Relaxed structures from a DFT study of Si on Ru's site at the basal ⟨a⟩ edge dislocation in Ru (P63/mmc)

They can include metastable forms and reference structures, such as a clean host or a free molecule. Learned potentials proposed many of the starting structures, and made any amorphous part.

The defect in the dipole's cell (Ru743Si), relaxed in PBEsol with the first 502 atoms held:
744
Lattice="41.8698 0 0 0.0729 25.5336 2.3305 0 0 9.3219" pbc="T T T"
Ru 9.901 5.577 0.554
Ru 4.471 1.298 0.74
Ru 15.733 1.311 0.733
Ru 7.262 1.406 0.698
Ru 10.095 1.443 0.69
Ru 12.938 1.419 0.696
Ru 4.173 5.471 0.749
Ru 16.022 5.474 0.738
Ru 7.103 5.578 0.681
Ru 13.245 5.621 0.669
Ru 26.88 0.746 0.822
Ru 29.653 0.678 0.839
Ru 32.44 0.684 0.839
Ru 35.215 0.752 0.82
Ru 24.102 0.865 0.804
Ru 37.989 0.869 0.803
Ru 21.319 1.009 0.784
Ru 40.768 1.008 0.784
Ru 1.676 1.15 0.764
Ru 18.534 1.159 0.763
Ru 29.698 4.915 0.788
Ru 32.416 4.92 0.789
Ru 26.981 4.971 0.786
Ru 35.134 4.976 0.785
Ru 24.264 5.072 0.781
Ru 37.849 5.077 0.781
Ru 21.541 5.201 0.775
Ru 40.57 5.202 0.775
Ru 1.43 5.335 0.768
Ru 18.815 5.339 0.767
Ru 8.628 3.496 1.405
Ru 11.547 3.532 1.365
Ru 0.19 3.17 1.537
Ru 20.036 3.173 1.536
Ru 2.963 3.311 1.514
Ru 17.249 3.324 1.504
Ru 5.788 3.47 1.456
Ru 14.428 3.473 1.461
Ru 36.436 7.144 1.549
Ru 38.963 11.541 1.546
Ru 28.304 2.821 1.577
Ru 31.051 2.791 1.58
Ru 33.801 2.825 1.576
Ru 25.554 2.906 1.566
Ru 36.548 2.911 1.566
Ru 22.799 3.031 1.552
Ru 39.3 3.033 1.553
Ru 39.115 7.257 1.551
Ru 20.35 7.39 1.56
Ru 41.782 7.389 1.557
Ru 2.553 7.53 1.575
Ru 17.712 7.539 1.58
Ru 5.15 7.698 1.622
Ru 15.136 7.723 1.636
Ru 41.578 11.687 1.561
Ru 2.316 11.837 1.58
Ru 17.971 11.848 1.583
Ru 4.92 11.984 1.602
Ru 15.368 11.998 1.605
Ru 7.533 12.089 1.621
Ru 10.146 12.115 1.636
Ru 12.755 12.094 1.623
Ru 41.43 16 1.55
Ru 2.19 16.139 1.56
Ru 4.835 16.262 1.568
Ru 7.493 16.35 1.574
Ru 15.468 16.273 1.569
Ru 10.153 16.38 1.577
Ru 12.812 16.356 1.575
Ru 7.663 7.888 1.708
Ru 12.62 7.874 1.74
Ru 10.159 7.818 1.769
Ru 11.422 5.6 2.842
Ru 8.68 5.588 2.918
Ru 8.665 1.425 3.028
Ru 11.523 1.447 3.008
Ru 14.332 1.374 3.049
Ru 5.598 5.536 3.048
Ru 25.491 0.802 3.143
Ru 36.601 0.806 3.144
Ru 22.711 0.936 3.125
Ru 39.378 0.937 3.123
Ru 0.287 1.079 3.105
Ru 19.927 1.083 3.104
Ru 3.072 1.224 3.084
Ru 17.135 1.235 3.081
Ru 5.876 1.366 3.051
Ru 31.057 4.91 3.119
Ru 33.775 4.941 3.117
Ru 25.622 5.018 3.114
Ru 36.492 5.023 3.114
Ru 22.904 5.135 3.109
Ru 39.209 5.138 3.109
Ru 0.062 5.268 3.103
Ru 20.179 5.269 3.102
Ru 2.804 5.402 3.094
Ru 17.424 5.408 3.087
Ru 14.637 5.551 3.055
Ru 39.031 9.393 3.096
Ru 41.662 9.532 3.106
Ru 2.405 9.682 3.123
Ru 17.877 9.694 3.126
Ru 41.514 13.845 3.095
Ru 2.259 13.991 3.11
Ru 4.883 14.128 3.126
Ru 15.413 14.139 3.127
Ru 7.516 14.218 3.138
Ru 12.781 14.225 3.141
Ru 10.149 14.255 3.145
Ru 41.309 18.143 3.099
Ru 2.106 18.274 3.105
Ru 18.208 18.285 3.106
Ru 4.784 18.389 3.108
Ru 15.529 18.399 3.109
Ru 7.47 18.469 3.11
Ru 10.157 18.503 3.111
Ru 12.845 18.476 3.11
Ru 38.25 22.219 3.148
Ru 41.029 22.362 3.119
Ru 1.918 22.499 3.104
Ru 18.419 22.509 3.104
Ru 4.67 22.621 3.091
Ru 15.664 22.633 3.09
Ru 7.418 22.709 3.08
Ru 10.166 22.745 3.076
Ru 12.916 22.717 3.08
Ru 28.269 0.706 3.165
Ru 31.045 0.668 3.172
Ru 33.83 0.711 3.159
Ru 4.992 9.849 3.151
Ru 15.295 9.866 3.158
Ru 7.577 9.971 3.202
Ru 10.145 9.992 3.228
Ru 12.716 9.982 3.209
Ru 10.095 3.496 3.707
Ru 12.965 3.523 3.729
Ru 4.374 3.387 3.818
Ru 15.847 3.402 3.819
Ru 7.219 3.535 3.766
Ru 6.004 24.78 3.836
Ru 14.339 24.794 3.835
Ru 8.776 24.852 3.818
Ru 11.563 24.857 3.816
Ru 29.679 2.797 3.911
Ru 32.426 2.8 3.909
Ru 26.929 2.857 3.902
Ru 35.174 2.863 3.902
Ru 24.178 2.965 3.89
Ru 37.924 2.969 3.89
Ru 21.42 3.101 3.875
Ru 40.679 3.101 3.876
Ru 1.574 3.241 3.858
Ru 18.645 3.248 3.851
Ru 35.094 7.098 3.878
Ru 37.776 7.198 3.88
Ru 21.679 7.32 3.885
Ru 40.451 7.322 3.884
Ru 1.236 7.458 3.894
Ru 19.028 7.463 3.896
Ru 3.858 7.61 3.922
Ru 16.419 7.627 3.931
Ru 40.271 11.614 3.884
Ru 1.012 11.762 3.901
Ru 3.618 11.914 3.922
Ru 16.671 11.926 3.925
Ru 6.225 12.043 3.942
Ru 14.065 12.057 3.946
Ru 40.121 15.926 3.873
Ru 0.873 16.07 3.886
Ru 3.511 16.205 3.895
Ru 16.792 16.215 3.895
Ru 6.163 16.311 3.901
Ru 14.141 16.321 3.902
Ru 8.823 16.374 3.906
Ru 11.482 16.376 3.906
Ru 39.795 20.197 3.889
Ru 0.649 20.329 3.881
Ru 3.369 20.455 3.876
Ru 16.955 20.466 3.876
Ru 6.086 20.557 3.871
Ru 8.803 20.618 3.868
Ru 11.521 20.618 3.868
Ru 14.239 20.567 3.871
Ru 36.747 24.236 3.919
Ru 39.541 24.381 3.892
Ru 0.451 24.524 3.873
Ru 19.899 24.53 3.872
Ru 3.228 24.663 3.855
Ru 17.116 24.674 3.852
Ru 6.408 7.809 3.983
Ru 13.884 7.835 4.021
Ru 8.841 12.116 3.961
Ru 11.449 12.112 3.962
Ru 8.9 7.882 4.086
Ru 11.399 7.853 4.086
Ru 10.269 5.571 5.209
Ru 13.051 5.58 5.301
Ru 21.319 1.009 5.445
Ru 40.768 1.008 5.445
Ru 1.677 1.151 5.426
Ru 18.533 1.158 5.423
Ru 4.471 1.296 5.399
Ru 15.732 1.314 5.398
Ru 7.263 1.408 5.362
Ru 10.099 1.441 5.35
Ru 12.938 1.415 5.354
Ru 29.699 4.918 5.45
Ru 32.417 4.917 5.449
Ru 26.981 4.971 5.446
Ru 35.133 4.976 5.447
Ru 24.264 5.072 5.442
Ru 37.85 5.078 5.442
Ru 21.542 5.2 5.436
Ru 40.57 5.203 5.437
Ru 1.424 5.335 5.429
Ru 18.805 5.34 5.428
Ru 4.2 5.466 5.408
Ru 16.055 5.485 5.403
Ru 6.974 5.611 5.356
Ru 37.711 9.328 5.423
Ru 40.349 9.462 5.431
Ru 1.101 9.605 5.444
Ru 19.177 9.613 5.447
Ru 40.21 13.77 5.416
Ru 0.951 13.918 5.433
Ru 3.57 14.062 5.449
Ru 39.986 18.074 5.423
Ru 0.77 18.21 5.434
Ru 3.444 18.335 5.437
Ru 16.87 18.346 5.438
Ru 6.126 18.435 5.439
Ru 14.188 18.442 5.44
Ru 8.813 18.493 5.441
Ru 11.502 18.498 5.441
Ru 0.54 22.431 5.442
Ru 19.799 22.439 5.442
Ru 3.295 22.563 5.428
Ru 17.041 22.574 5.428
Ru 6.044 22.671 5.416
Ru 8.793 22.734 5.408
Ru 11.54 22.739 5.406
Ru 14.29 22.681 5.415
Ru 26.879 0.745 5.482
Ru 29.655 0.68 5.501
Ru 32.442 0.682 5.499
Ru 35.215 0.753 5.481
Ru 24.102 0.865 5.465
Ru 37.99 0.869 5.463
Ru 3.703 9.761 5.466
Ru 16.585 9.782 5.469
Ru 6.28 9.925 5.505
Ru 14.003 9.938 5.516
Ru 16.725 14.076 5.45
Ru 6.198 14.183 5.463
Ru 8.833 14.246 5.474
Ru 14.098 14.19 5.466
Ru 11.465 14.251 5.474
Ru 36.843 22.145 5.501
Ru 39.644 22.291 5.46
Ru 8.864 9.995 5.552
Ru 11.425 9.997 5.553
Ru 8.654 3.524 6.037
Ru 5.778 3.46 6.131
Ru 11.563 3.492 6.06
Ru 14.411 3.491 6.104
Ru 10.173 24.868 6.145
Ru 28.303 2.821 6.237
Ru 31.052 2.791 6.241
Ru 33.8 2.825 6.238
Ru 25.555 2.905 6.227
Ru 36.549 2.911 6.227
Ru 22.8 3.03 6.213
Ru 39.301 3.033 6.214
Ru 0.189 3.17 6.199
Ru 20.034 3.174 6.195
Ru 2.968 3.313 6.171
Ru 17.253 3.323 6.17
Ru 36.436 7.144 6.209
Ru 39.115 7.258 6.212
Ru 20.35 7.39 6.219
Ru 41.782 7.389 6.219
Ru 2.556 7.528 6.234
Ru 17.717 7.541 6.242
Ru 38.963 11.541 6.207
Ru 41.578 11.687 6.222
Ru 2.316 11.837 6.241
Ru 17.971 11.849 6.244
Ru 41.43 15.999 6.211
Ru 2.19 16.139 6.221
Ru 4.835 16.262 6.229
Ru 7.493 16.349 6.235
Ru 15.468 16.273 6.23
Ru 10.152 16.38 6.238
Ru 12.812 16.356 6.235
Ru 38.414 20.13 6.224
Ru 41.158 20.264 6.215
Ru 2.01 20.394 6.209
Ru 18.316 20.404 6.209
Ru 4.727 20.509 6.204
Ru 15.597 20.52 6.204
Ru 7.445 20.594 6.2
Ru 10.162 20.626 6.198
Ru 12.879 20.6 6.2
Ru 38.146 24.308 6.234
Ru 21.291 24.456 6.213
Ru 40.931 24.453 6.213
Ru 1.84 24.595 6.194
Ru 18.507 24.604 6.193
Ru 4.617 24.726 6.174
Ru 15.727 24.736 6.174
Ru 7.388 24.823 6.159
Ru 12.949 24.831 6.153
Ru 5.148 7.696 6.282
Ru 15.139 7.734 6.302
Ru 4.92 11.984 6.263
Ru 15.369 11.998 6.266
Ru 7.533 12.088 6.28
Ru 10.145 12.115 6.297
Ru 12.755 12.094 6.286
Ru 35.341 24.166 6.268
Ru 10.139 7.82 6.431
Ru 7.669 7.877 6.381
Ru 12.633 7.89 6.387
Ru 8.727 5.606 7.514
Ru 11.46 5.591 7.553
Ru 3.073 1.223 7.745
Ru 17.135 1.237 7.741
Ru 5.872 1.363 7.715
Ru 8.673 1.441 7.674
Ru 11.529 1.432 7.689
Ru 14.325 1.382 7.705
Ru 5.578 5.539 7.727
Ru 14.614 5.551 7.693
Ru 7.418 22.709 7.742
Ru 10.167 22.744 7.737
Ru 12.915 22.716 7.74
Ru 28.265 0.705 7.822
Ru 31.051 0.667 7.833
Ru 33.826 0.711 7.824
Ru 25.493 0.8 7.807
Ru 36.601 0.808 7.803
Ru 22.712 0.935 7.785
Ru 39.378 0.937 7.785
Ru 0.286 1.079 7.766
Ru 19.926 1.083 7.765
Ru 31.057 4.91 7.78
Ru 33.775 4.941 7.779
Ru 25.622 5.018 7.775
Ru 36.492 5.023 7.775
Ru 22.904 5.135 7.77
Ru 39.209 5.138 7.77
Ru 0.06 5.268 7.764
Ru 20.178 5.269 7.763
Ru 2.807 5.401 7.752
Ru 17.427 5.41 7.752
Ru 39.031 9.393 7.757
Ru 41.662 9.532 7.768
Ru 2.405 9.682 7.783
Ru 17.878 9.694 7.788
Ru 4.992 9.846 7.812
Ru 15.296 9.871 7.82
Ru 41.515 13.844 7.756
Ru 2.259 13.991 7.771
Ru 4.883 14.127 7.786
Ru 15.413 14.14 7.789
Ru 7.516 14.219 7.8
Ru 12.781 14.225 7.801
Ru 10.149 14.255 7.806
Ru 41.309 18.143 7.761
Ru 2.105 18.275 7.767
Ru 18.207 18.285 7.767
Ru 4.785 18.389 7.769
Ru 15.53 18.399 7.77
Ru 7.469 18.47 7.771
Ru 10.158 18.503 7.772
Ru 12.845 18.476 7.771
Ru 38.255 22.221 7.804
Ru 41.028 22.362 7.781
Ru 1.919 22.499 7.765
Ru 18.419 22.508 7.765
Ru 4.671 22.622 7.751
Ru 15.664 22.633 7.752
Ru 7.572 9.978 7.861
Ru 10.147 9.992 7.889
Ru 12.711 9.979 7.872
Ru 7.233 3.523 8.403
Ru 10.09 3.501 8.373
Ru 12.978 3.547 8.415
Ru 21.419 3.101 8.536
Ru 40.678 3.101 8.538
Ru 1.576 3.241 8.517
Ru 18.647 3.249 8.515
Ru 4.365 3.387 8.488
Ru 15.836 3.402 8.469
Ru 35.094 7.1 8.539
Ru 37.776 7.197 8.541
Ru 21.679 7.32 8.545
Ru 40.451 7.322 8.545
Ru 40.271 11.614 8.545
Ru 40.12 15.926 8.534
Ru 0.873 16.071 8.547
Ru 39.789 20.197 8.549
Ru 0.649 20.33 8.542
Ru 3.37 20.455 8.537
Ru 16.956 20.466 8.537
Ru 6.086 20.557 8.532
Ru 8.803 20.615 8.529
Ru 11.521 20.622 8.529
Ru 14.238 20.566 8.532
Ru 0.45 24.524 8.534
Ru 19.899 24.531 8.533
Ru 3.229 24.663 8.515
Ru 17.116 24.675 8.513
Ru 6.003 24.781 8.498
Ru 8.778 24.85 8.479
Ru 14.338 24.793 8.495
Ru 11.565 24.858 8.479
Ru 29.678 2.797 8.571
Ru 32.425 2.8 8.572
Ru 26.929 2.857 8.563
Ru 35.175 2.863 8.563
Ru 24.178 2.964 8.551
Ru 37.923 2.969 8.551
Ru 1.237 7.458 8.554
Ru 19.03 7.463 8.559
Ru 3.858 7.607 8.583
Ru 16.42 7.631 8.595
Ru 1.012 11.762 8.562
Ru 3.618 11.912 8.583
Ru 16.671 11.928 8.587
Ru 6.224 12.047 8.604
Ru 8.841 12.112 8.62
Ru 11.449 12.118 8.625
Ru 14.064 12.053 8.607
Ru 3.511 16.204 8.556
Ru 16.792 16.216 8.557
Ru 6.163 16.312 8.562
Ru 14.141 16.32 8.564
Ru 8.823 16.373 8.567
Ru 11.483 16.377 8.567
Ru 36.747 24.234 8.578
Ru 39.541 24.382 8.554
Ru 6.411 7.811 8.66
Ru 13.888 7.837 8.66
Ru 8.905 7.877 8.739
Ru 11.405 7.865 8.753
Ru 37.71 9.328 10.084
Ru 40.349 9.461 10.092
Ru 1.102 9.605 10.105
Ru 19.177 9.613 10.107
Ru 3.701 9.763 10.126
Ru 16.581 9.779 10.133
Ru 40.21 13.77 10.077
Ru 0.951 13.918 10.094
Ru 3.57 14.063 10.11
Ru 16.725 14.075 10.112
Ru 6.198 14.181 10.124
Ru 8.833 14.248 10.134
Ru 11.465 14.249 10.136
Ru 14.098 14.192 10.126
Ru 39.985 18.074 10.086
Ru 0.77 18.21 10.094
Ru 3.444 18.335 10.098
Ru 16.87 18.346 10.099
Ru 6.126 18.434 10.101
Ru 14.188 18.444 10.101
Ru 8.813 18.495 10.102
Ru 11.502 18.497 10.102
Ru 39.642 22.291 10.123
Ru 0.54 22.431 10.102
Ru 19.8 22.439 10.104
Ru 3.295 22.563 10.089
Ru 17.041 22.575 10.089
Ru 6.044 22.671 10.077
Ru 8.793 22.735 10.068
Ru 11.541 22.739 10.069
Ru 14.289 22.68 10.076
Ru 6.283 9.923 10.167
Ru 14.004 9.938 10.177
Ru 8.863 10.001 10.21
Ru 11.424 9.991 10.218
Ru 36.852 22.145 10.153
Ru 4.617 24.724 10.837
Ru 15.725 24.739 10.833
Ru 7.392 24.823 10.816
Ru 12.953 24.833 10.817
Ru 10.167 24.869 10.807
Ru 38.411 20.131 10.888
Ru 41.159 20.264 10.876
Ru 2.01 20.394 10.87
Ru 18.316 20.404 10.87
Ru 4.728 20.509 10.865
Ru 15.597 20.52 10.865
Ru 7.445 20.593 10.861
Ru 10.162 20.626 10.859
Ru 12.88 20.6 10.861
Ru 35.346 24.169 10.926
Ru 38.145 24.309 10.896
Ru 21.292 24.456 10.874
Ru 40.932 24.453 10.874
Ru 1.84 24.595 10.855
Ru 18.506 24.604 10.854
Ru 30.998 15.57 1.423
Ru 33.621 15.559 1.45
Ru 31.062 7.031 1.546
Ru 25.69 7.135 1.549
Ru 28.376 7.067 1.546
Ru 33.75 7.066 1.546
Ru 28.437 11.322 1.512
Ru 31.071 11.278 1.509
Ru 33.701 11.319 1.514
Ru 25.804 11.39 1.528
Ru 36.335 11.408 1.529
Ru 23.185 11.533 1.545
Si 28.505 15.516 1.453
Ru 25.946 15.65 1.503
Ru 36.215 15.687 1.502
Ru 23.365 15.84 1.527
Ru 38.814 15.85 1.534
Ru 20.744 16.003 1.549
Ru 23.013 7.253 1.551
Ru 20.576 11.691 1.562
Ru 18.113 16.15 1.561
Ru 28.569 17.68 2.892
Ru 31.076 17.703 2.897
Ru 33.548 17.658 2.929
Ru 28.457 13.411 3.033
Ru 31.066 13.425 3.012
Ru 33.68 13.45 3.034
Ru 26.06 17.778 3.007
Ru 36.068 17.837 3.036
Ru 28.34 4.935 3.117
Ru 28.408 9.18 3.081
Ru 31.067 9.161 3.077
Ru 33.727 9.188 3.082
Ru 25.753 9.269 3.087
Ru 36.384 9.272 3.088
Ru 23.108 9.387 3.095
Ru 20.482 9.534 3.108
Ru 25.849 13.529 3.052
Ru 36.295 13.55 3.052
Ru 23.249 13.685 3.073
Ru 38.903 13.696 3.076
Ru 20.646 13.847 3.094
Ru 18.035 14.002 3.112
Ru 23.503 17.997 3.078
Ru 38.663 18.002 3.083
Ru 20.872 18.148 3.099
Ru 23.971 22.211 3.149
Ru 21.188 22.363 3.123
Ru 26.829 22.022 3.222
Ru 35.441 22.074 3.189
Ru 32.569 22.01 3.279
Ru 29.682 22.067 3.272
Ru 29.784 15.555 3.747
Ru 29.758 11.277 3.842
Ru 32.384 11.294 3.839
Ru 32.346 15.544 3.755
Ru 27.205 15.595 3.798
Ru 34.933 15.611 3.81
Ru 24.631 15.748 3.847
Ru 37.514 15.772 3.849
Ru 29.719 7.035 3.875
Ru 32.406 7.043 3.876
Ru 27.032 7.09 3.876
Ru 24.351 7.192 3.879
Ru 27.118 11.336 3.854
Ru 35.019 11.354 3.852
Ru 24.493 11.461 3.867
Ru 37.65 11.472 3.868
Ru 21.879 11.612 3.883
Ru 19.272 11.769 3.903
Ru 22.045 15.924 3.871
Ru 19.428 16.078 3.886
Ru 25.162 20.044 3.915
Ru 37.018 20.066 3.909
Ru 22.422 20.199 3.89
Ru 19.679 20.338 3.882
Ru 25.493 24.217 3.921
Ru 22.688 24.379 3.895
Ru 28.274 19.94 4.045
Ru 34.238 19.925 3.964
Ru 28.279 24.121 3.966
Ru 31.131 24.101 3.97
Ru 33.955 24.126 3.956
Ru 30.993 19.969 4.106
Ru 29.813 17.695 5.226
Ru 32.315 17.665 5.204
Ru 29.768 13.427 5.346
Ru 27.337 17.707 5.258
Ru 34.807 17.725 5.335
Ru 27.079 9.211 5.416
Ru 29.739 9.159 5.411
Ru 32.398 9.163 5.41
Ru 35.057 9.225 5.415
Ru 24.428 9.321 5.422
Ru 21.793 9.459 5.431
Ru 32.372 13.425 5.351
Ru 27.153 13.473 5.369
Ru 34.99 13.494 5.374
Ru 24.551 13.61 5.394
Ru 37.601 13.619 5.395
Ru 21.949 13.768 5.414
Ru 19.341 13.925 5.434
Ru 24.804 17.908 5.39
Ru 37.359 17.923 5.394
Ru 22.196 18.073 5.421
Ru 19.543 18.218 5.433
Ru 25.378 22.129 5.501
Ru 22.576 22.29 5.468
Ru 28.252 22.023 5.594
Ru 31.135 22.044 5.61
Ru 34.002 22.001 5.554
Ru 31.058 15.547 6.077
Ru 28.499 15.555 6.094
Ru 33.634 15.566 6.113
Ru 31.063 7.033 6.207
Ru 25.691 7.138 6.209
Ru 28.375 7.059 6.208
Ru 33.751 7.066 6.207
Ru 23.012 7.253 6.212
Ru 28.438 11.312 6.173
Ru 31.07 11.282 6.169
Ru 33.702 11.319 6.176
Ru 25.807 11.394 6.188
Ru 36.336 11.407 6.191
Ru 23.186 11.535 6.206
Ru 20.575 11.691 6.224
Ru 25.938 15.669 6.159
Ru 36.223 15.685 6.164
Ru 23.346 15.841 6.193
Ru 38.814 15.85 6.194
Ru 20.74 16.004 6.21
Ru 18.112 16.149 6.222
Ru 23.801 20.129 6.232
Ru 21.043 20.268 6.216
Ru 24.086 24.301 6.237
Ru 26.588 19.981 6.268
Ru 35.62 19.997 6.272
Ru 29.699 24.092 6.312
Ru 32.555 24.113 6.291
Ru 26.885 24.164 6.271
Ru 29.795 19.954 6.45
Ru 32.549 19.951 6.408
Ru 28.588 17.668 7.55
Ru 31.064 17.708 7.52
Ru 33.557 17.651 7.613
Ru 28.408 9.188 7.743
Ru 31.068 9.155 7.738
Ru 33.726 9.187 7.743
Ru 25.751 9.26 7.747
Ru 36.385 9.273 7.75
Ru 28.464 13.44 7.685
Ru 31.066 13.425 7.678
Ru 33.681 13.449 7.694
Ru 25.852 13.535 7.711
Ru 36.296 13.55 7.715
Ru 23.252 13.688 7.735
Ru 38.903 13.696 7.737
Ru 26.085 17.809 7.691
Ru 36.07 17.831 7.694
Ru 23.512 17.997 7.738
Ru 38.667 18.001 7.744
Ru 28.34 4.937 7.778
Ru 23.109 9.387 7.756
Ru 20.483 9.535 7.768
Ru 20.647 13.848 7.756
Ru 18.035 14.002 7.773
Ru 20.873 18.147 7.759
Ru 23.976 22.212 7.818
Ru 21.185 22.365 7.783
Ru 32.59 22.045 7.915
Ru 26.8 22.063 7.859
Ru 35.431 22.064 7.861
Ru 29.681 22 7.96
Ru 32.344 15.537 8.424
Ru 27.228 15.598 8.445
Ru 29.781 15.565 8.411
Ru 29.718 7.035 8.537
Ru 32.407 7.04 8.537
Ru 27.033 7.09 8.538
Ru 24.35 7.191 8.54
Ru 27.122 11.338 8.506
Ru 29.755 11.28 8.495
Ru 32.384 11.3 8.503
Ru 35.019 11.356 8.514
Ru 24.495 11.462 8.528
Ru 37.65 11.471 8.529
Ru 21.88 11.612 8.545
Ru 34.929 15.612 8.47
Ru 24.648 15.755 8.507
Ru 37.516 15.769 8.513
Ru 22.049 15.925 8.533
Ru 19.431 16.078 8.548
Ru 19.681 20.337 8.543
Ru 19.273 11.769 8.564
Ru 27.985 19.91 8.649
Ru 34.116 19.962 8.637
Ru 25.21 20.06 8.58
Ru 37.045 20.061 8.569
Ru 22.407 20.197 8.552
Ru 28.285 24.118 8.623
Ru 31.124 24.093 8.628
Ru 33.958 24.132 8.621
Ru 25.488 24.226 8.588
Ru 22.686 24.377 8.555
Ru 31.316 19.935 8.768
Ru 29.838 17.861 9.79
Ru 32.299 17.641 9.906
Ru 29.756 13.391 10.009
Ru 32.36 13.436 10.019
Ru 27.17 13.459 10.037
Ru 34.988 13.492 10.034
Ru 27.385 17.656 10.001
Ru 34.798 17.727 9.972
Ru 24.825 17.902 10.034
Ru 27.079 9.216 10.075
Ru 29.736 9.159 10.07
Ru 32.398 9.163 10.071
Ru 35.056 9.223 10.076
Ru 24.427 9.318 10.082
Ru 21.793 9.459 10.092
Ru 24.553 13.604 10.05
Ru 37.598 13.622 10.058
Ru 21.951 13.771 10.076
Ru 19.343 13.926 10.095
Ru 37.358 17.924 10.058
Ru 22.2 18.072 10.082
Ru 19.546 18.218 10.095
Ru 22.574 22.287 10.125
Ru 28.241 21.987 10.229
Ru 33.988 22.015 10.235
Ru 25.392 22.131 10.176
Ru 31.143 22.038 10.262
Ru 26.613 19.969 10.948
Ru 35.63 19.996 10.914
Ru 23.802 20.123 10.886
Ru 21.045 20.268 10.877
Ru 26.896 24.151 10.94
Ru 24.086 24.298 10.9
Ru 29.692 24.103 10.95
Ru 32.55 24.098 10.966
Ru 32.551 19.934 11.102
Ru 29.767 19.971 11.119
